Relaxed structures from a DFT study of Sr(C5Me5)2 adsorbed on hydroxylated α-Al2O3(0001), with 15.3 bridging OH per nm²

They can include metastable forms and reference structures, such as a clean host or a free molecule. Learned potentials proposed many of the starting structures, and made any amorphous part.

The free adsorbate (C20H30Sr), relaxed in r2SCAN+rVV10:
51
C20H30Sr
Sr -0.391 -0.55 -0.29
C 1.212 -3.315 1.625
C 0.45 -2.048 1.869
C 1.025 -0.764 2.066
C 2.491 -0.458 2.074
C -0.026 0.147 2.353
C 0.129 1.588 2.731
C -1.25 -0.574 2.332
C -2.6 -0.014 2.661
C -0.956 -1.932 2.035
C -1.943 -3.058 1.996
H 1.519 -3.793 2.562
H 0.621 -4.056 1.08
H 2.128 -3.141 1.054
H 2.683 0.605 1.924
H 2.957 -0.736 3.027
H 3.036 -0.999 1.294
H 0.218 1.714 3.817
H -0.724 2.191 2.415
H 1.023 2.033 2.289
H -2.803 -0.042 3.738
H -2.698 1.032 2.356
H -3.407 -0.572 2.18
H -1.625 -3.865 1.33
H -2.932 -2.731 1.665
H -2.084 -3.511 2.984
C 2.246 2.056 -0.802
C 1.069 1.453 -1.504
C -0.265 1.939 -1.471
C -0.751 3.136 -0.714
C -1.041 1.152 -2.364
C -2.484 1.376 -2.697
C -0.186 0.178 -2.948
C -0.571 -0.808 -4.008
C 1.117 0.364 -2.414
C 2.349 -0.392 -2.808
H 1.961 2.546 0.131
H 2.739 2.815 -1.42
H 3.006 1.31 -0.556
H -0.76 4.037 -1.338
H -0.118 3.354 0.148
H -1.772 3.009 -0.342
H -3.043 1.784 -1.851
H -2.986 0.456 -3.01
H -2.607 2.09 -3.52
H 0.03 -1.72 -3.964
H -1.621 -1.104 -3.937
H -0.435 -0.398 -5.016
H 2.88 0.094 -3.635
H 3.064 -0.471 -1.985
H 2.121 -1.407 -3.143

A slab (Al49C20H51O84Sr), relaxed in r2SCAN+rVV10 with the first 35 atoms held:
205
Lattice="12.5758 0 0 -6.2879 10.891 0 0 0 31" pbc="T T F"
Al 0.001 0 5
Al 8.085 1.556 5
Al 3.594 3.112 5
Al -0.897 4.668 5
Al 7.187 6.224 5
Al 2.696 7.78 5
Al -1.796 9.335 5
O 11.002 0.59 5.137
O 1.299 1.069 5.137
O 3.871 1.453 5.137
O 6.511 2.146 5.137
O 9.383 2.625 5.137
O -0.621 3.009 5.137
O 2.019 3.702 5.137
O 4.892 4.181 5.137
O 7.464 4.565 5.137
O -2.472 5.258 5.137
O 0.401 5.737 5.137
O 2.972 6.121 5.137
O 5.612 6.814 5.137
O -4.091 7.293 5.137
O -1.519 7.677 5.137
O 1.121 8.369 5.137
O 3.994 8.848 5.137
O 6.565 9.233 5.137
O -3.37 9.925 5.137
O -0.498 10.404 5.137
O 2.074 10.789 5.137
Al 5.391 1.038 6.002
Al 0.899 2.594 6.002
Al 8.984 4.149 6.002
Al 4.492 5.705 6.002
Al 0.001 7.261 6.002
Al -4.49 8.817 6.002
Al 3.594 10.373 6.002
Al 2.697 0.519 6.281
Al 10.78 2.074 6.28
Al 6.289 3.631 6.281
Al 1.797 5.186 6.281
Al -2.694 6.743 6.281
Al 5.391 8.298 6.281
Al 0.897 9.855 6.281
O 4.275 0.067 7.28
O 6.789 0.561 7.277
O 9.6 0.933 7.278
O -0.214 1.619 7.281
O 2.297 2.116 7.278
O 5.106 2.492 7.277
O 7.869 3.178 7.281
O 10.383 3.67 7.278
O 0.614 4.044 7.279
O 3.374 4.735 7.283
O 5.889 5.227 7.278
O 8.699 5.6 7.28
O -1.115 6.287 7.28
O 1.398 6.782 7.279
O 4.205 7.155 7.281
O 6.971 7.843 7.282
O -3.09 8.336 7.28
O -0.285 8.711 7.279
O 2.479 9.402 7.278
O 4.994 9.894 7.277
O -4.772 10.266 7.279
Al -0.898 4.666 8.147
Al 2.692 7.782 8.147
Al 8.086 1.555 8.153
Al 3.594 3.111 8.152
Al 7.187 6.221 8.151
Al -1.795 9.337 8.157
Al -6.282 10.886 8.151
Al 5.388 1.042 8.612
Al 0.899 2.588 8.611
Al 8.978 4.147 8.611
Al 4.483 5.709 8.613
Al -0.002 7.262 8.61
Al -4.486 8.815 8.614
Al 3.593 10.375 8.607
O 8.364 0.131 9.454
O 11.192 0.47 9.468
O 1.119 0.958 9.467
O 3.87 1.682 9.461
O 6.695 2.042 9.465
O 9.198 2.519 9.466
O -0.623 3.221 9.462
O 2.195 3.591 9.469
O 4.701 4.082 9.466
O 7.461 4.79 9.466
O -2.292 5.138 9.47
O 0.204 5.63 9.469
O 2.957 6.349 9.472
O 5.794 6.702 9.47
O 8.302 7.186 9.471
O -1.514 7.885 9.473
O 1.301 8.267 9.466
O 3.814 8.742 9.455
O 6.569 9.452 9.465
O -3.176 9.801 9.471
O -0.685 10.3 9.459
Al 2.714 0.508 10.384
Al 10.78 2.054 10.383
Al 6.284 3.632 10.387
Al 1.78 5.188 10.393
Al -2.689 6.734 10.392
Al 5.394 8.297 10.387
Al 0.902 9.887 10.385
Al -0.007 0.015 10.724
Al 8.067 1.587 10.73
Al 3.562 3.143 10.722
Al -0.933 4.645 10.713
Al 7.165 6.244 10.72
Al 2.682 7.813 10.707
Al -1.782 9.337 10.737
O 6.918 0.476 11.576
H 4.845 0.58 11.648
O 9.607 1.083 11.561
O -0.413 1.535 11.634
O 2.45 1.994 11.606
O 5.103 2.674 11.572
O 7.662 3.108 11.632
O 10.518 3.519 11.598
O 0.614 4.233 11.581
O 3.152 4.678 11.61
O 6.04 5.117 11.615
H 3.896 5.304 11.621
O 8.701 5.769 11.581
O 1.481 6.735 11.608
O 4.205 7.323 11.565
O 6.766 7.764 11.631
O -2.907 8.206 11.625
H 7.512 8.388 11.649
O -0.237 8.993 11.633
O 2.298 9.346 11.588
O 5.15 9.777 11.61
H 3.047 9.965 11.615
O -4.754 10.423 11.568
O -2.207 10.87 11.616
H 0.339 2.151 11.651
H 8.412 3.726 11.654
O -1.348 6.142 11.656
H -0.506 6.608 11.724
H 0.191 8.145 11.8
H 7.153 0.115 12.432
H 2.852 1.704 12.429
H -1.659 3.238 12.425
H 6.452 4.822 12.431
H 5.537 9.483 12.437
H 9.773 1.324 12.472
H 5.285 2.92 12.478
H 0.765 4.529 12.486
H 8.839 6.091 12.471
H 1.771 6.505 12.504
H 4.351 7.566 12.479
H -2.499 7.95 12.456
H -4.575 10.675 12.473
H 4.32 5.64 13.766
H 2.003 9.093 13.816
H -1.678 4.831 13.903
H 3.009 3.448 13.987
H -0.86 8.464 14.015
H 1.388 2.812 14.226
H -0.699 3.442 14.397
H -1.849 7.079 14.501
C 2.129 3.504 14.633
C -0.957 4.476 14.645
C 1.618 4.913 14.671
C 0.263 5.347 14.663
C 3.947 6.035 14.717
C 2.449 6.066 14.742
C 0.259 6.767 14.73
C -0.951 7.652 14.744
C 1.607 7.213 14.784
C 2.032 8.65 14.818
H 4.373 7.032 14.85
H 3.05 8.761 15.199
H 4.366 5.401 15.506
H 1.376 9.251 15.457
H 2.428 3.117 15.619
H -1.492 4.438 15.607
H -1.137 8.133 15.716
Sr 1.157 5.921 17.17
H 4.744 7.436 17.278
H 3.706 8.815 17.612
H 5.144 5.32 17.816
H 4.149 3.872 17.91
C 4.175 7.938 18.064
C 4.455 4.771 18.459
H 1.769 9.457 18.576
C 3.167 7.029 18.697
H 4.901 8.311 18.795
C 3.298 5.626 18.88
H 5.03 4.421 19.323
C 1.959 7.44 19.323
H 2.305 3.027 19.359
C 1.47 8.852 19.436
H 0.381 8.909 19.513
C 2.173 5.172 19.619
C 1.347 6.293 19.897
C 1.962 3.766 20.091
H 0.911 3.555 20.304
H 1.871 9.354 20.324
H -0.592 7.084 20.432
H -0.447 5.341 20.649
C 0.097 6.286 20.723
H 2.514 3.559 21.015
H 0.31 6.438 21.788

A slab (Al49C20H51O84Sr), relaxed in r2SCAN+rVV10 with the first 35 atoms held:
205
Lattice="12.5758 0 0 -6.2879 10.891 0 0 0 31" pbc="T T F"
Al 0.001 0 5
Al 8.085 1.556 5
Al 3.594 3.112 5
Al -0.897 4.668 5
Al 7.187 6.224 5
Al 2.696 7.78 5
Al -1.796 9.335 5
O 11.002 0.59 5.137
O 1.299 1.069 5.137
O 3.871 1.453 5.137
O 6.511 2.146 5.137
O 9.383 2.625 5.137
O -0.621 3.009 5.137
O 2.019 3.702 5.137
O 4.892 4.181 5.137
O 7.464 4.565 5.137
O -2.472 5.258 5.137
O 0.401 5.737 5.137
O 2.972 6.121 5.137
O 5.612 6.814 5.137
O -4.091 7.293 5.137
O -1.519 7.677 5.137
O 1.121 8.369 5.137
O 3.994 8.848 5.137
O 6.565 9.233 5.137
O -3.37 9.925 5.137
O -0.498 10.404 5.137
O 2.074 10.789 5.137
Al 5.391 1.038 6.002
Al 0.899 2.594 6.002
Al 8.984 4.149 6.002
Al 4.492 5.705 6.002
Al 0.001 7.261 6.002
Al -4.49 8.817 6.002
Al 3.594 10.373 6.002
Al 2.696 0.519 6.281
Al 10.78 2.074 6.28
Al 6.288 3.631 6.282
Al 1.797 5.186 6.28
Al -2.694 6.743 6.28
Al 5.392 8.299 6.281
Al 0.897 9.856 6.281
O 4.275 0.067 7.279
O 6.789 0.561 7.276
O 9.599 0.934 7.279
O -0.215 1.619 7.281
O 2.296 2.116 7.276
O 5.106 2.492 7.278
O 7.869 3.178 7.281
O 10.382 3.67 7.276
O 0.614 4.045 7.278
O 3.376 4.736 7.283
O 5.889 5.227 7.28
O 8.699 5.6 7.28
O -1.114 6.287 7.278
O 1.399 6.783 7.282
O 4.206 7.156 7.281
O 6.971 7.843 7.281
O -3.089 8.336 7.278
O -0.284 8.711 7.279
O 2.478 9.402 7.28
O 4.994 9.894 7.277
O -4.773 10.266 7.278
Al -0.899 4.665 8.144
Al 2.695 7.783 8.146
Al 8.084 1.554 8.153
Al 3.594 3.11 8.153
Al 7.188 6.221 8.152
Al -1.796 9.338 8.156
Al -6.282 10.886 8.152
Al 5.385 1.042 8.616
Al 0.899 2.586 8.61
Al 8.976 4.147 8.611
Al 4.487 5.707 8.613
Al -0.001 7.266 8.607
Al -4.485 8.815 8.613
Al 3.593 10.377 8.608
O 8.366 0.13 9.458
O 11.191 0.47 9.469
O 1.117 0.957 9.465
O 3.864 1.682 9.46
O 6.696 2.042 9.465
O 9.201 2.521 9.468
O -0.626 3.224 9.459
O 2.199 3.596 9.46
O 4.697 4.082 9.472
O 7.459 4.789 9.467
O -2.291 5.138 9.467
O 0.205 5.633 9.468
O 2.962 6.352 9.473
O 5.794 6.702 9.472
O 8.3 7.184 9.469
O -1.512 7.885 9.469
O 1.301 8.266 9.475
O 3.814 8.743 9.457
O 6.57 9.45 9.464
O -3.179 9.801 9.466
O -0.681 10.298 9.456
Al 2.708 0.508 10.401
Al 10.784 2.054 10.384
Al 6.282 3.631 10.393
Al 1.786 5.187 10.367
Al -2.691 6.735 10.385
Al 5.395 8.296 10.384
Al 0.901 9.889 10.395
Al -0.003 0.01 10.724
Al 8.069 1.59 10.729
Al 3.558 3.133 10.728
Al -0.937 4.649 10.71
Al 7.166 6.242 10.726
Al 2.685 7.823 10.707
Al -1.786 9.34 10.73
O 0.622 4.229 11.546
O 6.927 0.479 11.579
H 4.824 0.599 11.641
O 9.61 1.09 11.568
O -0.41 1.536 11.626
O 2.431 2.005 11.594
H 0.365 2.126 11.627
O 5.104 2.67 11.561
O 7.662 3.109 11.634
O 10.525 3.528 11.609
O 3.145 4.681 11.621
O 6.033 5.119 11.612
H 3.905 5.289 11.639
O 8.708 5.763 11.572
O 1.492 6.731 11.618
O 4.204 7.323 11.574
O 6.769 7.767 11.633
O -2.912 8.204 11.605
H 7.512 8.396 11.638
O -0.249 9.005 11.642
O 2.29 9.338 11.61
O 5.149 9.772 11.608
H 3.034 9.963 11.645
O -4.759 10.43 11.581
O -2.21 10.87 11.592
H 8.406 3.735 11.652
O -1.336 6.152 11.651
H -0.5 6.632 11.661
H 0.185 8.178 11.871
H 7.173 0.119 12.433
H -1.657 3.253 12.439
H 6.408 4.823 12.444
H 1.879 6.43 12.446
H -2.52 7.945 12.442
H 5.556 9.487 12.43
H 9.754 1.354 12.476
H 2.702 1.775 12.492
H 5.271 2.848 12.486
H 0.812 4.381 12.47
H 8.873 6.038 12.473
H 4.359 7.62 12.47
H -4.572 10.706 12.486
H 3.756 3.867 13.824
H -0.942 10.493 13.786
H 12.053 0.392 13.897
H -4.158 8.709 13.943
H 0.076 2.879 13.959
H 5.834 1.145 14.477
H -2.49 8.858 14.5
C 5.192 0.276 14.634
H 1.326 3.977 14.576
H 6.344 9.774 14.622
C 1.451 0.514 14.738
C 3.749 0.673 14.728
C 3.981 3.285 14.726
C -3.519 9.158 14.71
C -3.63 10.654 14.72
C -6.234 10.862 14.729
C 1.796 1.89 14.763
C 3.216 1.994 14.755
C 0.819 3.024 14.751
H 5.059 3.107 14.758
H -0.728 10.655 15.532
H 12.063 0.199 15.643
H 3.752 3.932 15.581
H 0.252 3.138 15.685
H -3.798 8.686 15.664
H 6.287 1.825 16.999
Sr 2.582 0.903 17.199
H 5.637 3.435 17.264
C 5.915 2.507 17.767
H 0.008 10.606 17.868
H 3.891 4.528 18.026
H 6.762 2.741 18.423
C 4.768 1.927 18.536
H -1.09 9.411 18.553
C -0.624 10.385 18.731
H 2.338 4.351 18.835
C 3.403 4.114 18.91
C 4.661 0.58 18.974
C 3.654 2.643 19.05
H 0.047 10.253 19.588
C 3.486 0.465 19.764
C 2.863 1.74 19.811
H 3.783 4.676 19.771
H -2.973 9.208 19.954
H 1.061 2.897 20.12
C -3.246 10.122 20.489
C 1.64 2.101 20.598
H -4.328 10.099 20.647
H 0.972 1.249 20.741
H -2.788 10.046 21.482
H 1.893 2.467 21.6

A slab (Al49C20H51O84Sr), relaxed in r2SCAN+rVV10 with the first 35 atoms held:
205
Lattice="12.5758 0 0 -6.2879 10.891 0 0 0 31" pbc="T T F"
Al 0.001 0 5
Al 8.085 1.556 5
Al 3.594 3.112 5
Al -0.897 4.668 5
Al 7.187 6.224 5
Al 2.696 7.78 5
Al -1.796 9.335 5
O 11.002 0.59 5.137
O 1.299 1.069 5.137
O 3.871 1.453 5.137
O 6.511 2.146 5.137
O 9.383 2.625 5.137
O -0.621 3.009 5.137
O 2.019 3.702 5.137
O 4.892 4.181 5.137
O 7.464 4.565 5.137
O -2.472 5.258 5.137
O 0.401 5.737 5.137
O 2.972 6.121 5.137
O 5.612 6.814 5.137
O -4.091 7.293 5.137
O -1.519 7.677 5.137
O 1.121 8.369 5.137
O 3.994 8.848 5.137
O 6.565 9.233 5.137
O -3.37 9.925 5.137
O -0.498 10.404 5.137
O 2.074 10.789 5.137
Al 5.391 1.038 6.002
Al 0.899 2.594 6.002
Al 8.984 4.149 6.002
Al 4.492 5.705 6.002
Al 0.001 7.261 6.002
Al -4.49 8.817 6.002
Al 3.594 10.373 6.002
Al 2.696 0.519 6.28
Al 10.78 2.075 6.28
Al 6.289 3.631 6.28
Al 1.797 5.187 6.28
Al -2.694 6.743 6.28
Al 5.39 8.299 6.28
Al 0.898 9.854 6.28
O 4.275 0.066 7.28
O 6.788 0.559 7.278
O 9.597 0.933 7.28
O -0.217 1.622 7.279
O 2.298 2.115 7.277
O 5.107 2.489 7.278
O 7.868 3.176 7.282
O 10.381 3.67 7.278
O 0.615 4.044 7.278
O 3.378 4.733 7.28
O 5.891 5.227 7.278
O 8.7 5.6 7.279
O -1.115 6.288 7.279
O 1.399 6.782 7.277
O 4.208 7.156 7.278
O 6.969 7.845 7.28
O -3.093 8.338 7.276
O -0.284 8.712 7.278
O 2.479 9.401 7.279
O 4.992 9.895 7.277
O -4.776 10.268 7.277
Al 0.001 -0.001 8.147
Al 3.596 3.11 8.149
Al 7.189 6.222 8.149
Al 2.695 7.778 8.147
Al 8.085 1.554 8.153
Al -0.898 4.667 8.151
Al -1.796 9.332 8.152
Al 5.388 1.035 8.611
Al 0.896 2.596 8.608
Al 8.981 4.15 8.612
Al 4.49 5.706 8.609
Al -0.004 7.262 8.612
Al -4.493 8.816 8.609
Al 3.588 10.373 8.611
O 8.357 0.121 9.465
O 11.184 0.478 9.467
O 1.111 0.967 9.462
O 3.87 1.679 9.462
O 6.692 2.033 9.471
O 9.196 2.52 9.469
O -0.624 3.231 9.462
O 2.206 3.59 9.464
O 4.706 4.078 9.466
O 7.461 4.787 9.462
O -2.289 5.143 9.47
O 0.215 5.63 9.463
O 2.972 6.344 9.461
O 5.796 6.701 9.469
O 8.297 7.188 9.465
O -1.527 7.896 9.459
O 1.305 8.257 9.464
O 3.81 8.743 9.462
O 6.564 9.456 9.463
O -3.189 9.813 9.463
O -0.687 10.297 9.465
Al 2.695 0.517 10.376
Al 10.78 2.075 10.384
Al 6.29 3.629 10.385
Al 1.799 5.188 10.382
Al -2.693 6.74 10.394
Al 5.392 8.297 10.384
Al 0.892 9.848 10.397
Al 12.552 0.02 10.716
Al 8.062 1.572 10.726
Al 3.57 3.134 10.718
Al -0.916 4.688 10.722
Al 7.165 6.242 10.718
Al 2.676 7.798 10.714
Al -1.821 9.349 10.724
O 6.931 0.444 11.606
H 4.829 0.594 11.612
O 9.606 1.098 11.569
O -0.42 1.541 11.627
O 2.45 2 11.615
H 0.334 2.154 11.639
O 5.109 2.662 11.577
O 7.663 3.096 11.631
O -2.036 3.554 11.618
O 0.63 4.203 11.555
O 3.169 4.654 11.629
O 6.044 5.11 11.615
O 8.702 5.764 11.566
O -1.317 6.205 11.624
O 1.545 6.672 11.598
O 4.216 7.322 11.567
O 6.771 7.766 11.631
O -2.942 8.219 11.613
H 7.529 8.376 11.635
O -0.281 8.881 11.563
O 2.284 9.325 11.611
O 5.145 9.777 11.612
H 3.033 9.946 11.624
O -4.771 10.442 11.565
O -2.222 10.883 11.615
H 8.416 3.712 11.651
H 3.918 5.273 11.653
H -0.578 6.838 11.651
H 2.883 1.696 12.418
H -1.62 3.251 12.429
H 6.465 4.82 12.428
H 1.906 6.394 12.443
H 5.557 9.487 12.429
H 7.273 0.15 12.454
H 9.769 1.356 12.475
H 5.258 2.973 12.469
H 0.849 4.402 12.465
H 8.862 6.064 12.461
H 4.377 7.593 12.471
H -2.539 7.997 12.462
H -0.169 9.041 12.506
H -4.619 10.748 12.459
H 5.32 0.826 13.729
H -0.011 5.755 13.796
H 2.008 9.254 13.842
H -4.16 9.221 13.881
H -2.504 5.783 14.06
H -3.838 6.912 14.391
H -3.519 10.763 14.452
C 5.461 0.435 14.742
C 0.259 6.275 14.722
H 1.343 6.407 14.737
C -2.846 6.586 14.72
C -1.871 7.724 14.718
C -2.18 9.11 14.711
C -3.56 9.693 14.665
C -0.46 7.586 14.779
C 0.111 8.889 14.816
C 1.578 9.204 14.85
C -0.959 9.833 14.772
H 6.448 0.761 15.078
H 1.774 10.164 15.338
H 4.72 0.937 15.376
H 2.136 8.444 15.402
H 0.002 5.605 15.55
H -4.126 9.572 15.601
H -2.991 6.125 15.71
H 1.935 6.39 17.183
Sr -1.216 8.601 17.213
H 2.69 7.902 17.673
H 0.325 4.92 17.865
C 2.11 7.051 18.036
H -1.411 4.988 18.146
H 2.157 9.969 18.386
C -0.436 5.224 18.586
H 2.754 6.504 18.734
C 0.838 7.49 18.692
C -0.292 6.67 18.952
C 0.6 8.762 19.28
C 1.562 9.912 19.302
H 1.051 10.871 19.418
H -0.328 4.572 19.459
H -2.962 6.152 19.607
C -1.225 7.432 19.706
C -0.673 8.725 19.91
H 2.273 9.836 20.133
C -2.522 6.918 20.252
H -3.265 7.71 20.375
H -1.003 10.817 20.356
H -2.382 9.78 20.712
C -1.29 9.826 20.717
H -2.396 6.456 21.237
H -0.985 9.783 21.769

A slab (Al49C20H51O84Sr), relaxed in r2SCAN+rVV10 with the first 35 atoms held:
205
Lattice="12.5758 0 0 -6.2879 10.891 0 0 0 31" pbc="T T F"
Al 0.001 0 5
Al 8.085 1.556 5
Al 3.594 3.112 5
Al -0.897 4.668 5
Al 7.187 6.224 5
Al 2.696 7.78 5
Al -1.796 9.335 5
O 11.002 0.59 5.137
O 1.299 1.069 5.137
O 3.871 1.453 5.137
O 6.511 2.146 5.137
O 9.383 2.625 5.137
O -0.621 3.009 5.137
O 2.019 3.702 5.137
O 4.892 4.181 5.137
O 7.464 4.565 5.137
O -2.472 5.258 5.137
O 0.401 5.737 5.137
O 2.972 6.121 5.137
O 5.612 6.814 5.137
O -4.091 7.293 5.137
O -1.519 7.677 5.137
O 1.121 8.369 5.137
O 3.994 8.848 5.137
O 6.565 9.233 5.137
O -3.37 9.925 5.137
O -0.498 10.404 5.137
O 2.074 10.789 5.137
Al 5.391 1.038 6.002
Al 0.899 2.594 6.002
Al 8.984 4.149 6.002
Al 4.492 5.705 6.002
Al 0.001 7.261 6.002
Al -4.49 8.817 6.002
Al 3.594 10.373 6.002
Al 2.695 0.519 6.281
Al 10.78 2.075 6.281
Al 6.288 3.631 6.281
Al 1.797 5.187 6.281
Al -2.694 6.743 6.28
Al 5.391 8.299 6.281
Al 0.899 9.854 6.28
O 4.276 0.066 7.28
O 6.789 0.559 7.278
O 9.597 0.933 7.279
O -0.217 1.621 7.281
O 2.297 2.115 7.278
O 5.106 2.489 7.28
O 7.868 3.178 7.281
O 10.382 3.671 7.278
O 0.615 4.045 7.278
O 3.377 4.733 7.281
O 5.891 5.226 7.278
O 8.699 5.6 7.279
O -1.114 6.289 7.28
O 1.4 6.783 7.279
O 4.208 7.157 7.28
O 6.97 7.844 7.28
O -3.092 8.338 7.277
O -0.283 8.712 7.279
O 2.479 9.401 7.281
O 4.992 9.895 7.279
O -4.775 10.267 7.278
Al 8.085 1.555 8.149
Al -0.896 4.667 8.149
Al 7.188 6.223 8.149
Al -1.796 9.334 8.149
Al 3.593 3.11 8.155
Al 2.697 7.778 8.151
Al -6.286 10.89 8.153
Al 5.384 1.039 8.612
Al 0.897 2.592 8.613
Al 8.981 4.151 8.61
Al 4.489 5.704 8.612
Al -0.001 7.263 8.61
Al -4.493 8.819 8.611
Al 3.592 10.374 8.611
O 8.362 0.121 9.466
O 11.182 0.476 9.473
O 1.109 0.958 9.462
O 3.865 1.676 9.465
O 6.694 2.033 9.467
O 9.197 2.522 9.466
O -0.623 3.235 9.462
O 2.203 3.592 9.466
O 4.703 4.077 9.469
O 7.462 4.788 9.464
O -2.289 5.147 9.468
O 0.214 5.635 9.465
O 2.973 6.344 9.467
O 5.795 6.7 9.469
O 8.299 7.187 9.464
O -1.52 7.9 9.462
O 1.308 8.257 9.468
O 3.807 8.745 9.468
O 6.561 9.454 9.461
O -3.185 9.812 9.465
O -0.681 10.299 9.464
Al 2.692 0.514 10.401
Al 10.782 2.074 10.384
Al 6.286 3.63 10.386
Al 1.799 5.185 10.385
Al -2.693 6.744 10.385
Al 5.391 8.298 10.384
Al 0.901 9.853 10.383
Al 12.56 0.018 10.727
Al 8.061 1.577 10.719
Al 3.567 3.123 10.731
Al -0.921 4.691 10.719
Al 7.166 6.242 10.719
Al 2.675 7.8 10.723
Al -1.816 9.357 10.717
O 6.94 0.442 11.614
H 4.82 0.612 11.629
O 9.599 1.109 11.582
O -0.42 1.549 11.617
O 2.423 2.002 11.585
H 0.35 2.145 11.623
O 5.117 2.655 11.56
O 7.663 3.099 11.63
O -2.044 3.558 11.613
H 8.415 3.715 11.646
O 0.62 4.222 11.563
O 3.17 4.648 11.639
O 6.042 5.113 11.615
O 8.706 5.768 11.569
O -1.323 6.211 11.63
O 1.554 6.667 11.615
H -0.57 6.827 11.648
O 4.217 7.326 11.575
O 6.773 7.77 11.617
O -2.943 8.225 11.606
H 7.523 8.392 11.619
O -0.272 8.873 11.56
O 2.273 9.321 11.633
O 5.148 9.777 11.619
O -4.766 10.436 11.568
O -2.211 10.877 11.618
H 3.927 5.258 11.658
H 3.026 9.936 11.66
H 7.352 0.147 12.43
H -1.634 3.272 12.433
H 6.447 4.814 12.432
H 1.964 6.372 12.431
H -2.553 7.946 12.437
H 5.565 9.501 12.44
H 9.717 1.444 12.471
H 2.648 1.719 12.477
H 5.276 2.893 12.472
H 0.783 4.488 12.467
H 8.877 6.034 12.472
H 4.373 7.619 12.472
H -0.077 9.102 12.467
H -4.599 10.606 12.501
H 11.291 0.524 13.75
H 0.192 2.852 13.822
H -1.813 9.649 13.828
H 4.699 1.263 13.905
H 7.062 8.088 13.908
H 3.818 2.729 14.366
H 1.76 3.453 14.37
C 4.019 1.692 14.648
C 0.94 2.775 14.617
C 2.755 0.887 14.722
C 1.414 1.359 14.73
C 0.552 0.23 14.814
C 11.632 0.304 14.769
H -2.616 8.423 14.821
C -2.356 9.483 14.765
C -3.569 10.358 14.8
C 7.154 8.532 14.907
C -4.929 9.949 14.856
H 4.874 10.255 15.072
H 11.234 1.094 15.416
H 6.168 8.462 15.376
H 0.471 3.15 15.535
H 7.827 7.884 15.478
H 4.57 1.723 15.598
H -1.645 9.687 15.578
H 3.695 3.73 16.831
H 2.046 4.316 16.977
Sr 1.84 0.361 17.243
C 2.903 3.956 17.549
H 5.234 2.415 17.839
H 0.042 3.838 17.784
H 3.255 4.798 18.157
C 2.551 2.775 18.401
H 5.35 0.807 18.547
C 4.951 1.814 18.705
H -0.881 2.645 18.693
C 0.014 3.273 18.718
C 3.469 1.826 18.924
C 1.265 2.476 18.928
H -0.143 4.002 19.522
H 5.492 2.225 19.565
C 2.753 0.945 19.779
C 1.392 1.346 19.782
H 11.896 0.813 20.111
H -2.07 10.277 20.099
C 0.293 0.75 20.607
C -2.928 10.738 20.598
H -3.643 9.943 20.823
H -5.813 10.588 20.839
H 3.728 0.214 21.563
H 0.18 1.263 21.569

The free adsorbate (C20H30Sr), relaxed in r2SCAN+rVV10:
51
C20H30Sr
Sr -0.677 0.225 0.162
C -1.719 0.03 3.735
C -0.469 0.075 2.911
C 0.254 -1.046 2.424
C -0.092 -2.489 2.635
C 1.42 -0.568 1.768
C 2.509 -1.426 1.204
C 1.416 0.85 1.845
C 2.493 1.77 1.357
C 0.248 1.247 2.551
C -0.108 2.653 2.926
H -1.499 0.002 4.809
H -2.353 0.906 3.575
H -2.323 -0.855 3.521
H 0.22 -3.113 1.793
H 0.397 -2.902 3.525
H -1.166 -2.638 2.773
H 3.187 -1.784 1.987
H 3.119 -0.885 0.479
H 2.118 -2.314 0.7
H 3.179 2.056 2.163
H 3.098 1.308 0.575
H 2.091 2.703 0.949
H -1.187 2.795 3.031
H 0.249 3.379 2.19
H 0.336 2.945 3.886
C 0.366 -2.62 -2.003
C -0.162 -1.224 -2.127
C 0.614 -0.041 -2.262
C 2.107 0.044 -2.335
C -0.279 1.051 -2.438
C 0.126 2.47 -2.694
C -1.605 0.543 -2.416
C -2.856 1.335 -2.645
C -1.532 -0.862 -2.222
C -2.689 -1.813 -2.212
H 0.371 -3.14 -2.968
H -0.232 -3.237 -1.324
H 1.392 -2.633 -1.632
H 2.458 0.073 -3.373
H 2.588 -0.813 -1.861
H 2.495 0.944 -1.85
H 1.042 2.739 -2.16
H -0.648 3.182 -2.397
H 0.325 2.652 -3.757
H -2.762 2.369 -2.301
H -3.117 1.388 -3.708
H -3.721 0.899 -2.138
H -2.481 -2.707 -1.617
H -3.6 -1.358 -1.813
H -2.937 -2.165 -3.221
